Relaxed surfaces of TiScNiSi2 (C2/m)

Miller indices refer to the conventional cell with roughly a = 9.5 Å, b = 3.8 Å, c = 9.2 Å, beta = 117.5°. A slab's termination, or an adsorbate's site, needn't be the most stable one. Unless it was free, the lattice is the bulk crystal's, which may come from another functional.

A (20-1) slab (6 Ni, 6 Sc, 12 Si and 6 Ti atoms), relaxed in r2SCAN:
30
Lattice="3.7795 0 0 1.8898 8.11 0 0 0 27.8811" pbc="T T F"
Sc 3.78 1 7.83
Si 3.78 3.741 7.765
Ti 1.89 5.487 7.82
Si 3.78 7.194 8.284
Ni 1.89 2.932 8.624
Ni 3.78 5.251 9.567
Si 1.89 0.959 9.844
Si 1.89 4.476 10.471
Sc 1.89 7.185 10.452
Ti 3.78 2.555 10.609
Ti 3.78 5.19 12.322
Si 1.89 3.238 12.483
Sc 1.89 0.565 12.609
Si 1.89 6.721 13.189
Ni 3.78 2.672 13.568
Ni 1.89 4.642 14.313
Si 3.78 0.592 14.692
Sc 3.78 6.748 15.272
Si 3.78 4.076 15.398
Ti 1.89 2.124 15.559
Ti 1.89 4.758 17.272
Sc 3.78 0.128 17.429
Si 3.78 2.837 17.41
Si 3.78 6.354 18.037
Ni 1.89 2.062 18.314
Ni 3.78 4.381 19.257
Si 1.89 0.119 19.597
Ti 3.78 1.827 20.061
Si 1.89 3.572 20.116
Sc 1.89 6.314 20.051

A (001) slab (4 Ni, 4 Sc, 8 Si and 4 Ti atoms), relaxed in r2SCAN:
20
Lattice="3.7795 0 0 1.8898 4.8853 0 0 0 29.3657" pbc="T T F"
Sc 3.78 1.301 7.464
Si 3.78 4.256 7.596
Ti 1.89 3.469 9.255
Ni 1.89 0.652 9.554
Si 3.78 1.716 10.121
Si 3.78 3.841 11.144
Ni 3.78 0.039 11.705
Ti 1.89 2.075 12.044
Si 3.78 1.356 13.648
Sc 3.78 4.152 13.822
Sc 1.89 2.056 15.544
Si 1.89 4.852 15.717
Ti 3.78 4.133 17.321
Ni 3.78 1.283 17.661
Si 1.89 2.367 18.222
Si 1.89 4.492 19.245
Ni 1.89 0.67 19.812
Ti 3.78 2.739 20.11
Si 1.89 1.952 21.77
Sc 3.78 0.022 21.902

A (31-1) slab (10 Ni, 10 Sc, 20 Si and 10 Ti atoms), relaxed in r2SCAN:
50
Lattice="7.4838 0 0 1.8633 8.1162 0 0 0 26.2041" pbc="T T F"
Si 5.103 4.531 7.621
Si 5.535 1.035 7.772
Ni 7.329 5.068 7.817
Ti 2.722 5.339 8.034
Sc 0.783 0.807 8.132
Sc 5.542 7.13 8.269
Si 1.194 3.37 8.533
Si 8.302 7.008 8.492
Ti 3.714 2.554 8.726
Ni 6.394 2.926 8.805
Ni 4.672 4.835 9.905
Si 2.693 0.718 10.186
Ti 7.416 5.172 10.226
Si 2.499 4.268 10.345
Sc 5.524 0.524 10.549
Sc 2.674 6.922 10.704
Ti 0.806 2.292 11.049
Si 5.753 3.154 10.998
Si 5.484 6.7 11.057
Ni 3.606 2.542 11.377
Ni 1.77 4.628 12.417
Si 7.358 0.512 12.667
Si 7.097 4.07 12.714
Ti 4.541 4.931 12.705
Sc 2.671 0.3 12.996
Sc 7.328 6.703 13.209
Ti 5.458 2.071 13.499
Si 2.902 2.933 13.49
Si 2.641 6.491 13.537
Ni 0.746 2.375 13.787
Ni 6.393 4.461 14.827
Si 4.515 0.303 15.147
Si 4.246 3.849 15.206
Ti 1.709 4.71 15.156
Sc 7.325 0.081 15.501
Sc 4.475 6.479 15.656
Si 7.5 2.734 15.86
Ti 2.583 1.831 15.978
Si 7.306 6.284 16.018
Ni 5.327 2.167 16.299
Ni 3.605 4.076 17.399
Ti 6.285 4.448 17.479
Si 1.321 3.632 17.671
Si 3.56 8.11 17.712
Sc 6.321 7.989 17.935
Sc 1.732 6.196 18.072
Ti 7.277 1.664 18.17
Ni 2.67 1.935 18.387
Si 4.464 5.967 18.432
Si 4.896 2.471 18.583

A (112) slab (10 Ni, 10 Sc, 20 Si and 10 Ti atoms), relaxed in r2SCAN:
50
Lattice="5.2381 0 0 -1.2124 11.7833 0 0 0 25.8535" pbc="T T F"
Si 1.466 2.037 7.438
Si 2.641 7.008 7.469
Sc 3.909 9.509 7.826
Ti 2.562 4.427 7.893
Ni 5.166 0.625 8.202
Sc -0.021 6.306 8.25
Ni -0.018 3.554 8.314
Si 3.525 2.088 8.541
Si 1.329 8.829 8.518
Ti 1.301 11.459 8.578
Si -0.954 11.116 9.917
Si 1.254 4.478 9.989
Ti 1.288 1.859 10.227
Sc 2.61 6.882 10.232
Ni 2.546 9.768 10.359
Ni 3.929 0.933 10.557
Sc 3.874 3.82 10.704
Ti 0.007 8.843 10.863
Si -0.034 6.264 11.062
Si 1.028 11.313 11.195
Si 2.902 8.62 12.276
Si -0.103 1.907 12.364
Ti 3.914 11.103 12.561
Sc 1.226 4.299 12.696
Ni 1.183 7.262 12.782
Ni 1.35 10.134 13.071
Sc 2.519 1.313 13.158
Ti 3.857 6.293 13.293
Si 3.847 3.706 13.49
Si -0.37 8.776 13.578
Si 1.505 6.082 14.659
Si 2.566 11.132 14.792
Ti 2.525 8.553 14.991
Sc -0.129 1.792 15.15
Ni -0.184 4.679 15.297
Ni -0.013 7.628 15.495
Ti 2.456 3.753 15.627
Sc -0.078 10.513 15.622
Si 2.491 1.134 15.864
Si 3.486 6.28 15.936
Si 0.22 3.525 17.313
Ti 1.231 5.936 17.275
Si 1.203 8.567 17.336
Ni 3.762 2.058 17.539
Sc 2.553 11.09 17.604
Ni 3.816 4.987 17.652
Ti 1.183 1.186 17.96
Sc 3.862 7.887 18.027
Si 2.278 3.576 18.416
Si -0.109 10.388 18.384
